Relaxed crystal structures

Sr2Ni3Te2O12 (C2), relaxed in r2SCAN+U:
{"group": "C2", "cell": {"a": 5.124, "b": 8.882, "c": 11.315, "beta": 96.53}, "sites": [["Sr", "4c", 0.9423, 0, 0.2638], ["Te", "2a", 0, 0.5006, 0], ["Ni", "2a", 0, 0.1694, 0], ["Ni", "2a", 0, 0.8318, 0], ["Ni", "2b", 0, 0.3334, 0.5], ["Te", "2b", 0, 0.6666, 0.5], ["O", "4c", 0.2076, 0.0007, 0.0945], ["O", "4c", 0.1831, 0.3457, 0.0962], ["O", "4c", 0.1829, 0.6554, 0.0964], ["O", "4c", 0.5944, 0.9968, 0.4057], ["O", "4c", 0.1625, 0.1926, 0.4056], ["O", "4c", 0.1719, 0.8105, 0.4056]]}
